Relaxed structures from a DFT study of Mo at the coincidence interface of Ru(0001) with N-terminated TiN(111)

They can include metastable forms and reference structures, such as a clean host or a free molecule. Learned potentials proposed many of the starting structures, and made any amorphous part.

A slab (MoN52Ru95Ti39), relaxed in r2SCAN with the first 42 atoms held:
187
Lattice="10.8172 0 0 -5.4086 9.368 0 0 0 32.32" pbc="T T F"
Ti 9.144 0.447 12.426
Ti 2.055 4.119 12.426
Ti -0.004 6.265 12.419
Ti 2.906 6.959 12.419
Ti -2.037 8.423 12.426
Ti 0.85 9.132 12.419
Ti 4.148 1.972 12.506
Ti 7.049 2.635 12.461
Ti -0.861 3.333 12.506
Ti 4.997 4.84 12.461
Ti -2.885 5.514 12.461
Ti 5.874 7.683 12.506
Ti 1.251 1.207 12.551
N 6.66 4.33 13.327
N 5.814 1.442 13.391
N 8.689 2.129 13.389
N 3.739 3.672 13.389
N -1.234 5.041 13.391
N 4.582 6.506 13.391
N -3.267 7.187 13.389
N 2.965 0.698 13.546
N 0.834 2.946 13.546
N 1.654 5.78 13.539
N -0.399 7.939 13.539
N 2.498 8.637 13.539
N 5.362 9.345 13.546
Ru 1.289 4.349 15.199
Ru -1.455 8.971 15.199
Ru 3.919 9.037 15.199
Ru 2.671 1.917 15.264
Ru 5.382 1.933 15.306
Ru 8.087 2.047 15.318
Ru -0.074 2.081 15.264
Ru 3.969 4.234 15.318
Ru 6.66 4.33 15.319
Ru -1.444 4.422 15.306
Ru 2.573 6.64 15.287
Ru 5.222 6.634 15.306
Ru -2.895 6.707 15.318
Ru -0.114 6.713 15.287
Ru -4.252 8.99 15.264
Ru 1.293 9.004 15.287
N 0.007 0.009 6.517
N 2.911 0.729 6.517
N 5.824 1.448 6.505
N 8.743 2.166 6.507
N 0.835 2.884 6.517
N 3.744 3.607 6.507
N 6.659 4.33 6.499
N -1.245 5.047 6.505
N 1.667 5.767 6.502
N 4.582 6.494 6.505
N -3.325 7.216 6.507
N -0.417 7.935 6.502
N 2.503 8.655 6.503
Ti 1.251 7.452 7.243
Ti 4.575 0.246 7.26
Ti 7.489 0.969 7.253
Ti -0.415 1.687 7.272
Ti 2.5 2.409 7.272
Ti 5.41 3.131 7.252
Ti 8.322 3.847 7.252
Ti 0.421 4.567 7.259
Ti 3.334 5.292 7.252
Ti 6.246 6.011 7.252
Ti -1.662 6.728 7.253
Ti 4.165 8.176 7.26
Ti -3.741 8.892 7.272
N 9.162 0.487 8.803
N 1.251 1.207 8.825
N 4.157 1.929 8.804
N 7.078 2.651 8.793
N -0.827 3.362 8.804
N 2.081 4.084 8.803
N 4.997 4.807 8.793
N -2.913 5.531 8.793
N 0.001 6.249 8.787
N 2.918 6.971 8.787
N 5.832 7.698 8.804
N -2.081 8.418 8.803
N 0.834 9.136 8.787
Ti 0.008 0.006 9.945
Ti 2.913 0.732 9.946
Ti 5.809 1.436 9.916
Ti 8.737 2.157 9.916
Ti 0.832 2.884 9.945
Ti 3.739 3.617 9.917
Ti 6.66 4.33 9.887
Ti -1.226 5.04 9.915
Ti 1.672 5.783 9.904
Ti 4.578 6.513 9.916
Ti -3.315 7.215 9.916
Ti -0.405 7.922 9.904
Ti 2.486 8.652 9.904
N 4.578 0.24 11.143
N 7.492 0.962 11.126
N 5.406 3.124 11.11
N 8.33 3.847 11.11
N 0.425 4.571 11.142
N 3.326 5.293 11.126
N 6.242 6.018 11.11
N -1.657 6.735 11.126
N 1.251 7.452 11.138
N 4.159 8.178 11.142
N -0.403 1.688 11.176
N 2.495 2.399 11.176
N -3.747 8.902 11.177
Ru -0.108 0.437 17.34
Ru 2.595 0.418 17.334
Ru 5.292 0.414 17.345
Ru 8.017 0.429 17.339
Ru 1.261 2.767 17.334
Ru -0.086 5.107 17.347
Ru 2.601 5.102 17.334
Ru -1.461 7.457 17.336
Ru 1.25 7.452 17.336
Ru 3.948 7.471 17.349
Ru 3.95 2.75 17.365
Ru -1.437 2.775 17.367
Ru 6.663 2.776 17.371
Ru -2.815 5.112 17.373
Ru 5.309 5.102 17.371
Ru -4.174 7.464 17.366
Ru -0.1 1.995 19.485
Ru 2.603 1.981 19.489
Ru 5.311 1.984 19.482
Ru 8.015 1.997 19.478
Ru -1.456 4.338 19.485
Ru 1.255 4.327 19.472
Ru 3.957 4.321 19.483
Ru 6.657 4.33 19.494
Ru -2.814 6.671 19.486
Ru -0.108 6.671 19.467
Ru 2.598 6.668 19.46
Ru 5.302 6.667 19.478
Ru -4.164 9.012 19.484
Ru -1.461 9.01 19.472
Ru 1.248 9.012 19.459
Ru 3.952 9.02 19.488
Ru -0.098 0.431 21.637
Ru 2.599 0.427 21.639
Ru 5.305 0.423 21.636
Ru 7.999 0.429 21.628
Ru -1.455 2.763 21.633
Ru 1.246 2.769 21.639
Ru 3.95 2.767 21.637
Ru 6.657 2.767 21.638
Ru -2.81 5.112 21.641
Ru -0.102 5.113 21.639
Ru 2.596 5.113 21.631
Ru 5.301 5.113 21.638
Ru 3.948 7.444 21.631
Ru -4.169 7.458 21.633
Ru -1.455 7.457 21.635
Ru 1.252 7.456 21.625
Ru -0.106 2.001 23.778
Ru 2.596 1.987 23.773
Ru 5.301 1.987 23.771
Ru 8.006 2 23.776
Ru -1.458 4.326 23.766
Ru 1.248 4.328 23.77
Ru 3.949 4.33 23.77
Ru 6.652 4.329 23.775
Ru -2.814 6.675 23.765
Ru -0.104 6.674 23.764
Ru 2.585 6.664 23.773
Ru 5.312 6.665 23.776
Ru -4.152 9.008 23.778
Ru -1.459 9.016 23.771
Ru 1.234 9.006 23.774
Mo 3.949 9.014 23.797
Ru -0.099 0.43 25.829
Ru 2.606 0.424 25.819
Ru 5.297 0.42 25.816
Ru 7.998 0.43 25.827
Ru -1.459 2.773 25.82
Ru 1.246 2.778 25.82
Ru 3.95 2.768 25.817
Ru 6.655 2.777 25.815
Ru -2.809 5.112 25.81
Ru -0.105 5.114 25.812
Ru 2.588 5.106 25.817
Ru 5.309 5.106 25.815
Ru 1.241 7.449 25.819
Ru 3.947 7.444 25.826
Ru -4.16 7.45 25.82
Ru -1.457 7.453 25.812

A slab (MoN52Ru95Ti39), relaxed in r2SCAN with the first 42 atoms held:
187
Lattice="10.8172 0 0 -5.4086 9.368 0 0 0 32.32" pbc="T T F"
Ti 9.144 0.447 12.426
Ti 2.055 4.119 12.426
Ti -0.004 6.265 12.419
Ti 2.906 6.959 12.419
Ti -2.037 8.423 12.426
Ti 0.85 9.132 12.419
Ti 4.148 1.972 12.506
Ti 7.049 2.635 12.461
Ti -0.861 3.333 12.506
Ti 4.997 4.84 12.461
Ti -2.885 5.514 12.461
Ti 5.874 7.683 12.506
Ti 1.251 1.207 12.551
N 6.66 4.33 13.327
N 5.814 1.442 13.391
N 8.689 2.129 13.389
N 3.739 3.672 13.389
N -1.234 5.041 13.391
N 4.582 6.506 13.391
N -3.267 7.187 13.389
N 2.965 0.698 13.546
N 0.834 2.946 13.546
N 1.654 5.78 13.539
N -0.399 7.939 13.539
N 2.498 8.637 13.539
N 5.362 9.345 13.546
Ru 1.289 4.349 15.199
Ru -1.455 8.971 15.199
Ru 3.919 9.037 15.199
Ru 2.671 1.917 15.264
Ru 5.382 1.933 15.306
Ru 8.087 2.047 15.318
Ru -0.074 2.081 15.264
Ru 3.969 4.234 15.318
Ru 6.66 4.33 15.319
Ru -1.444 4.422 15.306
Ru 2.573 6.64 15.287
Ru 5.222 6.634 15.306
Ru -2.895 6.707 15.318
Ru -0.114 6.713 15.287
Ru -4.252 8.99 15.264
Ru 1.293 9.004 15.287
N 0.007 0.008 6.518
N 2.911 0.729 6.518
N 5.824 1.448 6.506
N 8.743 2.166 6.508
N 0.835 2.884 6.518
N 3.744 3.607 6.508
N 6.66 4.33 6.499
N -1.244 5.047 6.506
N 1.667 5.767 6.503
N 4.581 6.494 6.507
N -3.326 7.216 6.508
N -0.417 7.935 6.504
N 2.502 8.655 6.504
Ti 1.251 7.452 7.244
Ti 4.575 0.246 7.261
Ti 7.489 0.969 7.254
Ti -0.414 1.687 7.273
Ti 2.499 2.409 7.273
Ti 5.411 3.131 7.253
Ti 8.322 3.848 7.253
Ti 0.421 4.567 7.261
Ti 3.334 5.292 7.254
Ti 6.245 6.011 7.253
Ti -1.662 6.728 7.254
Ti 4.165 8.177 7.261
Ti -3.741 8.893 7.273
N 9.162 0.487 8.803
N 1.251 1.207 8.825
N 4.157 1.929 8.805
N 7.078 2.651 8.794
N -0.827 3.363 8.805
N 2.08 4.084 8.803
N 4.997 4.807 8.794
N -2.913 5.531 8.794
N 0.001 6.249 8.788
N 2.918 6.971 8.788
N 5.832 7.698 8.805
N -2.081 8.418 8.803
N 0.834 9.136 8.788
Ti 0.008 0.006 9.946
Ti 2.912 0.731 9.947
Ti 5.809 1.436 9.916
Ti 8.737 2.157 9.917
Ti 0.833 2.884 9.946
Ti 3.739 3.617 9.918
Ti 6.659 4.33 9.888
Ti -1.226 5.04 9.916
Ti 1.672 5.783 9.905
Ti 4.578 6.513 9.917
Ti -3.315 7.215 9.918
Ti -0.405 7.922 9.905
Ti 2.486 8.652 9.905
N 4.578 0.24 11.143
N 7.492 0.962 11.126
N 5.407 3.124 11.111
N 8.33 3.847 11.11
N 0.425 4.571 11.143
N 3.326 5.293 11.127
N 6.242 6.018 11.111
N -1.657 6.735 11.126
N 1.251 7.452 11.139
N 4.159 8.178 11.142
N -0.404 1.688 11.177
N 2.495 2.4 11.176
N -3.747 8.902 11.177
Ru -0.107 0.437 17.336
Ru 2.591 0.417 17.336
Ru 5.293 0.412 17.347
Ru 8.014 0.428 17.338
Ru 1.259 2.764 17.338
Ru -0.087 5.106 17.347
Ru 2.6 5.103 17.335
Ru -1.462 7.456 17.337
Ru 1.248 7.452 17.333
Ru 3.947 7.468 17.348
Ru -1.438 2.775 17.367
Ru 3.948 2.75 17.366
Ru 6.662 2.774 17.377
Ru -2.815 5.112 17.375
Ru 5.307 5.103 17.374
Ru -4.176 7.464 17.364
Ru -0.1 1.99 19.49
Ru 2.599 1.979 19.49
Ru 5.308 1.981 19.483
Ru 8.012 1.991 19.483
Ru -1.457 4.336 19.485
Ru 1.253 4.326 19.474
Ru 3.953 4.321 19.484
Ru 6.656 4.329 19.493
Ru -2.817 6.671 19.484
Ru -0.108 6.67 19.468
Ru 2.599 6.666 19.468
Ru 5.296 6.666 19.483
Ru -4.169 9.013 19.492
Ru -1.463 9.007 19.471
Ru 1.248 9.013 19.466
Ru 3.95 9.017 19.471
Ru -0.109 0.423 21.637
Ru 2.597 0.424 21.637
Ru 5.306 0.42 21.632
Ru 8 0.42 21.627
Ru -1.46 2.772 21.629
Ru 1.243 2.77 21.64
Ru 3.948 2.77 21.628
Ru 6.653 2.765 21.641
Ru -2.808 5.107 21.634
Ru -0.106 5.111 21.641
Ru 2.593 5.109 21.636
Ru 5.294 5.105 21.633
Ru -4.167 7.453 21.632
Ru -1.457 7.453 21.633
Ru 1.244 7.451 21.631
Ru 3.943 7.451 21.636
Ru -0.111 1.986 23.764
Ru 2.593 1.986 23.764
Ru 5.297 1.985 23.78
Ru 8.003 1.985 23.78
Ru -1.463 4.326 23.778
Ru 1.242 4.326 23.772
Ru 3.947 4.325 23.778
Ru 6.65 4.328 23.782
Ru -2.814 6.67 23.762
Ru -0.111 6.67 23.773
Ru 2.593 6.669 23.773
Ru 5.297 6.669 23.762
Ru -4.167 9.012 23.767
Ru -1.462 9.011 23.76
Ru 1.243 9.013 23.777
Ru 3.944 9.011 23.76
Ru -0.119 0.429 25.809
Ru 2.604 0.431 25.809
Ru 5.288 0.392 25.822
Ru 8.014 0.39 25.822
Ru -1.429 2.772 25.822
Ru 1.241 2.766 25.821
Ru 3.913 2.77 25.822
Mo 6.651 2.765 25.817
Ru -2.792 5.134 25.82
Ru -0.124 5.103 25.824
Ru 2.606 5.101 25.823
Ru 5.277 5.134 25.821
Ru -4.168 7.44 25.806
Ru 3.942 7.449 25.819
Ru -1.46 7.45 25.819
Ru 1.242 7.466 25.822

A slab (MoN52Ru96Ti39, net moment 0.8 μB), relaxed in r2SCAN with the first 42 atoms held:
188
Lattice="10.8172 0 0 -5.4086 9.368 0 0 0 32.32" pbc="T T F"
Ti 9.144 0.447 12.426
Ti 2.055 4.119 12.426
Ti -0.004 6.265 12.419
Ti 2.906 6.959 12.419
Ti -2.037 8.423 12.426
Ti 0.85 9.132 12.419
Ti 4.148 1.972 12.506
Ti 7.049 2.635 12.461
Ti -0.861 3.333 12.506
Ti 4.997 4.84 12.461
Ti -2.885 5.514 12.461
Ti 5.874 7.683 12.506
Ti 1.251 1.207 12.551
N 6.66 4.33 13.327
N 5.814 1.442 13.391
N 8.689 2.129 13.389
N 3.739 3.672 13.389
N -1.234 5.041 13.391
N 4.582 6.506 13.391
N -3.267 7.187 13.389
N 2.965 0.698 13.546
N 0.834 2.946 13.546
N 1.654 5.78 13.539
N -0.399 7.939 13.539
N 2.498 8.637 13.539
N 5.362 9.345 13.546
Ru 1.289 4.349 15.199
Ru -1.455 8.971 15.199
Ru 3.919 9.037 15.199
Ru 2.671 1.917 15.264
Ru 5.382 1.933 15.306
Ru 8.087 2.047 15.318
Ru -0.074 2.081 15.264
Ru 3.969 4.234 15.318
Ru 6.66 4.33 15.319
Ru -1.444 4.422 15.306
Ru 2.573 6.64 15.287
Ru 5.222 6.634 15.306
Ru -2.895 6.707 15.318
Ru -0.114 6.713 15.287
Ru -4.252 8.99 15.264
Ru 1.293 9.004 15.287
Mo 0.002 6.25 5.493
N -1.185 5.104 6.345
N 1.588 5.791 6.34
N -0.392 7.857 6.337
N 0.008 0.01 6.488
N 2.936 0.712 6.497
N 5.816 1.433 6.485
N 8.746 2.196 6.49
N 0.835 2.905 6.541
N 3.735 3.626 6.488
N 6.681 4.331 6.482
N 4.557 6.482 6.487
N -3.304 7.208 6.534
N 2.489 8.647 6.525
Ti 5.412 3.13 7.246
Ti 4.582 0.249 7.309
Ti 7.488 1.004 7.259
Ti -0.428 1.672 7.28
Ti 2.533 2.392 7.274
Ti 8.318 3.854 7.302
Ti 3.338 5.287 7.304
Ti 6.217 5.995 7.259
Ti 4.186 8.176 7.27
Ti -3.75 8.915 7.281
Ti 0.458 4.429 7.519
Ti -1.795 6.772 7.513
Ti 1.355 7.553 7.504
N 4.155 1.928 8.747
N 7.083 2.65 8.741
N 4.999 4.812 8.738
N 2.913 6.966 8.743
N 0.829 9.137 8.742
N 9.173 0.5 8.778
N 1.259 1.192 8.799
N -0.829 3.374 8.761
N 2.084 4.089 8.762
N -2.909 5.527 8.753
N 0.002 6.25 8.796
N 5.817 7.701 8.778
N -2.07 8.416 8.762
Ti 2.919 0.694 9.937
Ti 5.838 1.422 9.907
Ti 8.767 2.178 9.916
Ti 3.718 3.597 9.911
Ti 6.652 4.357 9.884
Ti 4.537 6.528 9.912
Ti -3.333 7.217 9.941
Ti 2.491 8.661 9.93
Ti 0.007 0.005 9.951
Ti 0.841 2.872 9.966
Ti -1.21 5.065 9.973
Ti 1.647 5.789 9.965
Ti -0.393 7.903 9.964
N 4.583 0.248 11.137
N 7.497 0.977 11.127
N 5.406 3.125 11.089
N 8.321 3.847 11.102
N 3.332 5.286 11.121
N 6.231 6.014 11.109
N -1.669 6.736 11.143
N 4.169 8.179 11.149
N -0.403 1.682 11.182
N 2.505 2.388 11.177
N 0.424 4.56 11.161
N 1.26 7.459 11.16
N -3.751 8.907 11.182
Ru -0.105 0.438 17.336
Ru 2.594 0.418 17.336
Ru 5.294 0.414 17.346
Ru 8.016 0.43 17.337
Ru 1.261 2.765 17.337
Ru -0.085 5.107 17.346
Ru 2.603 5.104 17.335
Ru -1.46 7.456 17.336
Ru 1.25 7.453 17.333
Ru 3.949 7.469 17.345
Ru -1.437 2.776 17.364
Ru 3.952 2.75 17.363
Ru 6.664 2.775 17.373
Ru -2.814 5.112 17.373
Ru 5.309 5.103 17.373
Ru -4.173 7.465 17.363
Ru -0.096 1.992 19.491
Ru 2.604 1.98 19.49
Ru 5.314 1.984 19.484
Ru 8.015 1.994 19.484
Ru -1.454 4.337 19.484
Ru 1.257 4.327 19.471
Ru 3.958 4.322 19.485
Ru 6.659 4.33 19.494
Ru -2.814 6.672 19.484
Ru -0.105 6.671 19.465
Ru 2.604 6.669 19.466
Ru 5.3 6.668 19.484
Ru -4.165 9.015 19.49
Ru -1.459 9.009 19.471
Ru 1.252 9.016 19.466
Ru 3.954 9.02 19.471
Ru -0.104 0.426 21.64
Ru 2.603 0.426 21.64
Ru 5.306 0.424 21.636
Ru 8.01 0.423 21.632
Ru -1.453 2.769 21.634
Ru 1.249 2.771 21.64
Ru 3.952 2.767 21.634
Ru 6.658 2.767 21.639
Ru -2.806 5.113 21.639
Ru -0.101 5.114 21.637
Ru 2.598 5.113 21.632
Ru 5.303 5.112 21.638
Ru -4.16 7.455 21.634
Ru -1.452 7.455 21.632
Ru 1.249 7.453 21.625
Ru 3.95 7.454 21.636
Ru -0.104 1.987 23.771
Ru 2.599 1.988 23.77
Ru 5.303 1.988 23.768
Ru 8.01 1.987 23.768
Ru -1.456 4.33 23.768
Ru 1.248 4.33 23.766
Ru 3.951 4.329 23.768
Ru 6.656 4.33 23.77
Ru -2.808 6.673 23.768
Ru -0.104 6.673 23.766
Ru 2.599 6.672 23.767
Ru 5.304 6.673 23.768
Ru -4.161 9.014 23.771
Ru -1.457 9.014 23.766
Ru 1.249 9.013 23.767
Ru 3.952 9.014 23.766
Ru -0.102 0.427 25.817
Ru 2.6 0.428 25.816
Ru 5.308 0.425 25.813
Ru 8.009 0.425 25.814
Ru -1.455 2.769 25.813
Ru 1.248 2.768 25.816
Ru 3.953 2.768 25.813
Ru 6.658 2.768 25.812
Ru -2.807 5.112 25.812
Ru -0.103 5.114 25.814
Ru 2.6 5.112 25.813
Ru 5.304 5.111 25.812
Ru -4.161 7.453 25.813
Ru -1.454 7.454 25.814
Ru 1.249 7.453 25.811
Ru 3.95 7.452 25.814
